Relaxed structures from a DFT study of the intrinsic stacking fault on (111) in a random fcc Ag0.75Zn0.25 alloy

They can include metastable forms and reference structures, such as a clean host or a free molecule. Learned potentials proposed many of the starting structures, and made any amorphous part.

The alloy (54 Ag and 18 Zn atoms), relaxed in r2SCAN:
72
Lattice="8.572 -4.9491 0 0 9.8981 0 1.4287 0.8248 14.0403" pbc="T T T"
Zn 5.737 -1.672 1.145
Ag 8.533 -1.726 1.089
Ag 2.81 3.127 1.051
Ag 5.654 3.235 1.112
Ag 7.092 5.771 1.111
Ag 2.969 -1.546 1.215
Zn 1.373 0.791 1.203
Zn 4.347 0.803 1.222
Ag 7.14 0.848 1.212
Ag 8.607 3.339 1.159
Ag 4.25 5.75 1.16
Ag 1.417 5.783 1.187
Ag 8.609 -3.34 3.513
Zn 4.273 -0.846 3.544
Ag 7.065 -0.787 3.469
Ag 2.956 1.575 3.472
Zn 8.575 1.631 3.488
Zn 5.722 1.672 3.498
Ag 1.41 4.078 3.464
Ag 4.297 4.07 3.496
Ag 7.148 4.083 3.471
Ag 2.817 6.573 3.542
Ag 5.687 6.642 3.454
Ag 1.433 9.048 3.531
Ag 7.171 -2.485 5.827
Ag 8.565 -0.015 5.783
Ag 5.605 0.061 5.803
Zn 1.413 2.467 5.782
Zn 4.275 2.482 5.824
Ag 7.117 2.472 5.775
Ag 5.736 4.953 5.822
Zn 8.532 4.96 5.837
Ag 4.25 7.447 5.838
Ag 2.752 0.112 5.908
Ag 2.866 4.816 5.877
Ag 1.38 7.429 5.858
Ag 8.696 -1.702 8.131
Ag 5.616 3.228 8.141
Ag 5.729 -1.628 8.188
Zn 1.407 0.844 8.161
Zn 4.323 0.825 8.16
Ag 7.156 0.81 8.152
Zn 2.873 3.26 8.152
Ag 8.554 3.384 8.188
Ag 1.448 5.773 8.181
Ag 4.271 5.787 8.198
Ag 7.106 5.761 8.204
Ag 2.835 8.378 8.225
Ag 2.875 1.619 10.379
Ag 8.563 -3.398 10.483
Ag 7.208 -0.859 10.541
Ag 4.333 -0.785 10.547
Ag 5.764 1.673 10.549
Ag 8.6 1.708 10.496
Ag 1.482 4.089 10.537
Ag 4.352 4.139 10.547
Zn 7.131 4.105 10.477
Zn 5.702 6.634 10.497
Ag 2.887 6.664 10.529
Zn 1.443 9.089 10.541
Zn 8.563 -1.654 12.829
Ag 1.464 0.942 12.84
Zn 2.849 3.311 12.794
Zn 5.764 3.302 12.824
Ag 8.578 3.349 12.794
Ag 7.101 5.749 12.767
Ag 5.756 -1.644 12.871
Ag 1.428 5.736 12.86
Ag 4.274 5.736 12.86
Ag 2.874 8.313 12.873
Ag 7.142 0.825 12.952
Ag 4.294 1.002 12.956

The alloy (54 Ag and 18 Zn atoms), relaxed in r2SCAN:
72
Lattice="8.5719 -4.949 0 0 9.8979 0 -1.4286 0.8248 14.0277" pbc="T T T"
Ag 1.477 -0.796 1.122
Ag 2.819 6.469 1.101
Ag 4.253 -0.763 1.178
Ag 7.159 -0.837 1.178
Ag 0.02 1.644 1.188
Zn 2.872 1.666 1.188
Ag 5.685 1.716 1.222
Zn 1.429 4.079 1.196
Zn 4.278 4.109 1.184
Ag 7.159 4.13 1.214
Ag 0.004 6.595 1.194
Ag 5.688 6.579 1.182
Zn 2.846 -0.016 3.486
Ag 5.68 -0.008 3.536
Ag 1.451 2.435 3.468
Zn 7.15 2.43 3.52
Ag 0.001 4.926 3.518
Ag 2.87 4.916 3.472
Ag 5.767 4.88 3.533
Ag 4.251 7.427 3.493
Ag 1.391 7.49 3.515
Zn 0.003 9.872 3.477
Ag 7.177 -2.557 3.59
Ag 4.258 2.422 3.56
Ag 1.425 0.806 5.75
Ag 2.869 -1.643 5.848
Zn 4.254 0.799 5.845
Ag 7.098 0.842 5.823
Zn 0.01 3.321 5.818
Ag 4.295 5.748 5.846
Ag -0.069 8.301 5.812
Ag 5.769 -1.677 5.867
Ag 5.672 3.298 5.871
Ag 1.4 5.737 5.863
Zn 7.145 5.768 5.874
Ag 2.809 3.257 5.994
Ag 0.081 1.701 8.073
Ag 1.418 -0.804 8.215
Ag 4.28 -0.802 8.164
Ag 7.213 -0.819 8.176
Zn 2.868 1.625 8.195
Ag 5.632 1.682 8.163
Zn 1.439 4.123 8.226
Zn 4.261 4.14 8.209
Ag 7.109 4.179 8.227
Ag 2.823 6.502 8.223
Ag -0.031 6.621 8.188
Ag 5.694 6.57 8.177
Ag 7.153 -2.537 10.485
Zn 0.03 0.014 10.495
Ag 5.765 0.039 10.522
Ag 2.859 0.051 10.52
Ag 1.431 2.452 10.491
Ag 4.28 2.607 10.476
Ag 0.093 4.931 10.533
Zn 5.673 4.989 10.517
Ag 4.276 7.409 10.52
Ag 7.164 2.576 10.563
Zn 2.863 4.958 10.55
Ag 1.413 7.435 10.589
Ag 5.722 -1.654 12.845
Zn 1.448 0.856 12.83
Ag 7.211 5.715 12.77
Ag 4.236 5.76 12.849
Ag 2.79 -1.598 12.88
Ag 4.291 0.86 12.852
Ag 0.031 3.289 12.933
Ag 2.815 3.319 12.897
Ag 5.737 3.314 12.87
Ag -1.31 5.803 12.886
Zn 1.455 5.759 12.852
Zn 0.009 8.27 12.876

The alloy (54 Ag and 18 Zn atoms), relaxed in r2SCAN:
72
Lattice="8.5719 -4.949 0 0 9.8979 0 0 -1.6497 14.036" pbc="T T T"
Ag 7.187 -4.179 1.112
Ag 1.544 0.861 1.119
Ag 4.287 5.646 1.121
Ag 1.433 5.753 1.147
Ag 2.862 -1.656 1.173
Ag 5.669 -1.69 1.205
Zn 4.3 0.81 1.178
Ag 7.067 0.822 1.22
Ag 0 3.308 1.199
Zn 2.853 3.296 1.211
Zn 5.762 3.278 1.174
Ag 0.027 8.233 1.172
Ag 4.322 2.454 3.415
Zn 4.283 -2.533 3.493
Ag 7.102 -2.494 3.524
Ag 2.903 -0.028 3.497
Zn 8.568 -0.02 3.491
Ag 1.433 2.488 3.515
Ag 5.733 4.914 3.46
Ag 2.826 4.982 3.495
Zn 1.466 7.409 3.457
Ag 5.707 -0.056 3.595
Ag 0.087 -0.043 3.555
Ag 7.254 2.437 3.559
Ag 7.203 -4.16 5.846
Ag 2.866 -1.67 5.766
Ag 8.515 -1.625 5.819
Zn 1.447 0.856 5.818
Ag 1.367 5.831 5.775
Ag 4.304 5.769 5.817
Zn 5.68 -1.688 5.857
Ag 7.108 0.836 5.886
Ag 2.828 3.258 5.865
Ag 5.716 3.27 5.851
Zn 0.03 8.266 5.866
Ag 4.243 0.786 6.007
Ag 5.697 -3.276 8.146
Ag 1.51 -0.752 8.088
Zn 4.283 -0.842 8.215
Ag 7.043 -0.778 8.18
Ag 0.049 1.668 8.169
Zn 2.858 1.668 8.231
Zn 5.675 1.675 8.231
Ag 8.545 1.72 8.211
Ag 4.245 4.033 8.223
Ag 7.124 4.103 8.17
Ag 1.385 4.163 8.171
Ag 2.847 6.626 8.191
Ag 8.569 -5.005 10.494
Ag 4.27 -2.424 10.519
Ag 7.156 -2.426 10.524
Ag 2.857 -0.006 10.515
Ag 5.69 0.15 10.525
Ag 1.492 2.477 10.512
Zn 7.116 2.518 10.509
Ag 5.697 4.944 10.506
Zn 1.462 7.443 10.475
Zn 4.259 2.494 10.56
Ag 2.825 4.969 10.57
Ag 0.004 5.079 10.558
Zn 2.871 -1.665 12.827
Ag 5.703 3.261 12.788
Ag 0.023 3.354 12.846
Ag 0.123 8.175 12.77
Ag 7.137 -4.116 12.855
Ag 5.641 -1.638 12.894
Ag 7.137 0.843 12.907
Ag 1.433 0.867 12.881
Zn 2.841 3.297 12.851
Zn 1.447 5.763 12.891
Ag 4.22 5.755 12.868
Ag 4.226 0.837 12.992

The alloy (54 Ag and 18 Zn atoms), relaxed in r2SCAN:
72
Lattice="8.5719 -4.949 0 0 9.8979 0 1.4286 0.8248 14.0371" pbc="T T T"
Ag 1.515 0.866 1.126
Ag 4.294 5.638 1.126
Ag 7.147 5.719 1.096
Ag 1.486 5.761 1.095
Ag 8.578 -1.661 1.167
Ag 5.71 -1.636 1.219
Zn 4.333 0.859 1.2
Ag 7.14 0.862 1.191
Zn 2.871 3.266 1.216
Zn 5.735 3.278 1.167
Ag 8.638 3.287 1.194
Ag 2.907 8.348 1.179
Ag 8.588 -3.394 3.512
Zn 4.318 -0.85 3.506
Ag 2.869 1.522 3.522
Ag 5.742 1.598 3.527
Zn 8.591 1.631 3.474
Ag 4.284 4.05 3.511
Ag 1.478 4.098 3.464
Ag 7.128 4.056 3.456
Ag 5.691 6.582 3.502
Ag 2.82 6.672 3.469
Zn 1.4 9.06 3.49
Ag 7.182 -0.812 3.567
Ag 5.7 -1.676 5.849
Ag 8.636 -1.716 5.843
Zn 1.435 0.817 5.844
Zn 7.144 0.82 5.846
Zn 2.86 3.269 5.791
Ag 8.565 3.3 5.768
Ag 1.348 5.765 5.783
Ag 2.829 8.319 5.789
Ag 4.326 0.814 5.852
Ag 4.208 5.696 5.867
Ag 7.131 5.727 5.867
Ag 5.692 3.253 6
Ag 7.117 -0.787 8.145
Ag 2.911 1.716 8.108
Ag 8.467 1.714 8.139
Ag 1.472 4.146 8.15
Ag 8.537 -3.317 8.176
Ag 4.257 -0.806 8.237
Zn 5.712 1.635 8.227
Zn 4.282 4.112 8.227
Zn 7.113 4.139 8.22
Ag 5.652 6.495 8.231
Ag 2.8 6.638 8.17
Ag 1.373 9.142 8.18
Ag 7.121 -2.472 10.504
Zn 2.867 0.026 10.487
Ag 5.701 0.05 10.541
Ag 8.592 0.059 10.506
Ag 1.422 2.431 10.491
Ag 4.291 2.464 10.517
Ag 7.13 2.615 10.512
Ag 2.927 4.951 10.496
Zn 8.549 4.994 10.507
Ag 1.433 7.566 10.538
Zn 5.695 4.95 10.551
Ag 4.252 7.445 10.602
Ag 8.566 -1.636 12.848
Ag 1.543 0.774 12.78
Zn 4.299 0.828 12.826
Ag 7.13 5.741 12.772
Ag 1.463 5.839 12.824
Zn 4.287 5.767 12.835
Ag 5.655 -1.661 12.907
Ag 7.085 0.849 12.897
Ag 2.876 3.346 12.871
Ag 8.584 3.336 12.9
Zn 2.87 8.266 12.901
Ag 5.67 3.311 12.983

The alloy (54 Ag and 18 Zn atoms), relaxed in r2SCAN:
72
Lattice="8.5719 -4.949 0 0 9.8979 0 -1.4286 0.8248 14.0366" pbc="T T T"
Ag 1.484 0.848 1.107
Ag 4.285 5.65 1.086
Ag 1.473 5.744 1.116
Ag 7.144 5.697 1.117
Ag 2.896 -1.563 1.174
Ag 5.694 -1.637 1.204
Ag 7.123 0.849 1.196
Zn 4.313 0.86 1.154
Ag -0.002 3.274 1.2
Zn 2.834 3.286 1.197
Zn 5.735 3.282 1.191
Ag 0.059 8.213 1.205
Ag 2.869 1.57 3.432
Ag 4.295 4.079 3.449
Zn 4.281 -0.842 3.509
Ag 5.691 1.575 3.512
Ag 7.198 4.027 3.508
Ag 1.446 4.094 3.507
Zn 0.031 6.521 3.481
Ag 2.828 6.639 3.47
Ag 5.699 6.567 3.468
Zn 1.424 9.04 3.479
Ag 7.118 -0.838 3.563
Ag 0.038 1.54 3.559
Ag 7.173 -2.534 5.844
Ag 4.285 -2.411 5.792
Ag 2.753 0.04 5.795
Ag 7.119 2.403 5.834
Zn 1.443 2.487 5.805
Ag 5.714 4.904 5.837
Ag 1.375 7.456 5.772
Zn 5.697 -0.008 5.862
Ag 4.225 2.439 5.876
Ag 0.021 4.902 5.855
Ag 2.857 4.926 5.891
Zn -0.053 9.85 5.867
Ag 4.26 -0.771 8.136
Ag 0.131 1.705 8.11
Ag 1.411 -0.808 8.186
Ag 7.131 -0.816 8.171
Zn 2.875 1.694 8.185
Ag 5.66 1.703 8.194
Zn 1.445 4.133 8.191
Zn 4.281 4.148 8.179
Ag 7.133 4.182 8.216
Ag 2.826 6.535 8.214
Ag -0.006 6.592 8.194
Ag 5.675 6.581 8.177
Ag 4.277 -2.451 10.505
Ag 7.147 -2.523 10.495
Zn 0.037 0.028 10.487
Ag 2.838 0.065 10.507
Ag 5.729 0.056 10.54
Ag 1.451 2.492 10.507
Ag 4.279 2.637 10.506
Ag 0.062 4.952 10.513
Zn 2.842 4.978 10.514
Zn 5.696 4.996 10.503
Ag 7.162 2.611 10.571
Ag 1.408 7.451 10.59
Zn 1.439 0.838 12.816
Ag 4.274 5.748 12.757
Ag 7.258 5.703 12.771
Zn 1.414 5.777 12.826
Ag 5.714 -1.644 12.874
Ag 4.215 0.854 12.878
Ag 7.168 0.878 12.851
Ag 0.011 3.342 12.872
Ag 5.715 3.331 12.91
Zn 0.022 8.244 12.915
Ag 2.799 8.251 12.885
Ag 2.807 3.333 12.976

The alloy (54 Ag and 18 Zn atoms), relaxed in r2SCAN:
72
Lattice="8.5719 -4.949 0 0 9.8979 0 0 -1.6497 14.0413" pbc="T T T"
Ag 7.151 -4.2 1.105
Ag 2.9 -1.568 1.144
Ag 1.499 0.854 1.115
Ag 4.285 5.64 1.1
Ag 1.474 5.75 1.091
Ag 8.562 -1.67 1.181
Ag 5.693 -1.647 1.187
Zn 4.321 0.858 1.188
Ag 7.118 0.857 1.209
Zn 2.839 3.29 1.217
Zn 5.735 3.28 1.201
Ag 0.067 8.219 1.176
Ag 5.71 -3.331 3.46
Zn 1.441 -0.849 3.462
Zn 4.278 -0.848 3.486
Ag 7.104 -0.838 3.543
Ag 0.04 1.557 3.543
Ag 2.873 1.601 3.459
Ag 7.213 4.029 3.493
Ag 1.431 4.111 3.486
Ag 4.303 4.079 3.483
Zn 0.033 6.538 3.465
Ag 2.829 6.65 3.459
Ag 5.683 1.585 3.552
Ag 4.309 -2.456 5.783
Ag 7.209 -2.499 5.848
Zn 0.016 -0.01 5.836
Ag 2.846 -0.01 5.751
Ag 8.536 0.025 5.812
Zn 1.438 2.513 5.794
Ag 7.1 2.462 5.845
Ag 2.833 4.918 5.842
Ag 5.75 4.919 5.827
Ag 1.37 7.471 5.77
Zn 5.672 -0.02 5.856
Ag 4.237 2.434 5.999
Ag 5.689 -1.592 8.147
Ag 1.478 0.901 8.059
Ag 4.293 5.736 8.145
Ag 7.157 -4.118 8.158
Ag 2.844 -1.611 8.171
Zn 4.244 0.827 8.239
Ag 7.037 0.885 8.169
Zn 2.87 3.333 8.217
Zn 5.666 3.298 8.211
Ag 8.529 3.307 8.195
Ag 0.052 3.351 8.178
Ag 1.437 5.813 8.186
Ag 4.257 -2.477 10.535
Ag 7.134 -2.422 10.523
Ag 0.025 -0.009 10.503
Ag 2.866 0 10.548
Ag 5.681 0.114 10.548
Ag 1.477 2.494 10.498
Zn 4.259 2.468 10.521
Zn 7.135 2.51 10.507
Ag 2.841 4.929 10.536
Ag 5.725 4.879 10.467
Zn 1.479 7.449 10.479
Ag 8.564 0.159 10.553
Zn 2.866 -1.649 12.834
Zn 2.843 3.289 12.822
Ag 5.704 3.255 12.771
Ag 0.012 3.355 12.842
Ag 0.12 8.184 12.765
Ag 7.13 -4.127 12.856
Ag 5.635 -1.636 12.902
Ag 1.44 0.88 12.887
Ag 7.141 0.851 12.914
Ag 4.225 5.736 12.866
Zn 1.456 5.771 12.871
Ag 4.234 0.849 13.009

The alloy (54 Ag and 18 Zn atoms), relaxed in r2SCAN:
72
Lattice="8.5719 -4.949 0 0 9.8979 0 1.4286 0.8248 14.0335" pbc="T T T"
Ag 1.521 0.878 1.11
Ag 4.282 5.672 1.12
Ag 1.472 5.767 1.102
Ag 2.896 8.343 1.146
Ag 8.586 -1.671 1.168
Ag 5.7 -1.644 1.182
Zn 4.336 0.868 1.186
Ag 7.116 0.877 1.19
Zn 2.868 3.293 1.186
Zn 5.755 3.292 1.199
Ag 8.627 3.286 1.178
Ag 7.16 5.72 1.15
Ag 8.619 -3.383 3.546
Zn 4.286 -0.833 3.482
Ag 7.109 -0.839 3.522
Ag 2.884 1.61 3.453
Ag 5.7 1.59 3.548
Zn 8.593 1.614 3.473
Ag 7.213 4.04 3.514
Ag 1.438 4.118 3.477
Ag 4.309 4.086 3.473
Ag 5.705 6.58 3.485
Ag 2.823 6.672 3.475
Zn 1.435 9.069 3.455
Ag 2.855 -0.02 5.738
Zn 5.674 -0.025 5.846
Ag 8.519 0.017 5.793
Zn 1.438 2.495 5.775
Ag 2.825 4.913 5.837
Ag 5.731 4.914 5.848
Zn 8.572 4.945 5.835
Ag 4.292 7.422 5.819
Ag 1.357 7.48 5.777
Ag 7.195 -2.515 5.852
Ag 7.1 2.467 5.866
Ag 4.241 2.43 5.973
Ag 1.484 0.878 8.047
Ag 8.612 -1.642 8.148
Ag 1.388 5.809 8.15
Ag 5.676 -1.64 8.157
Zn 4.282 0.798 8.18
Ag 7.034 0.846 8.153
Zn 2.845 3.311 8.17
Zn 5.671 3.296 8.224
Ag 8.527 3.354 8.199
Ag 4.239 5.675 8.208
Ag 7.111 5.739 8.184
Ag 2.835 8.28 8.195
Ag 2.878 1.705 10.408
Ag 8.593 -3.392 10.485
Ag 7.137 -0.834 10.508
Ag 8.543 1.701 10.509
Ag 5.688 1.772 10.52
Ag 1.465 4.142 10.471
Zn 7.137 4.118 10.534
Zn 4.293 4.154 10.537
Ag 5.692 6.528 10.534
Zn 1.417 9.069 10.482
Ag 4.231 -0.747 10.555
Ag 2.857 6.657 10.585
Ag 8.586 -1.668 12.843
Ag 1.575 0.793 12.796
Zn 4.322 0.86 12.838
Ag 8.614 3.338 12.827
Ag 2.93 3.353 12.808
Zn 4.274 5.78 12.845
Ag 7.161 5.754 12.841
Ag 5.625 -1.677 12.851
Ag 7.069 0.822 12.885
Ag 1.423 5.798 12.867
Zn 2.848 8.262 12.875
Ag 5.721 3.337 12.962
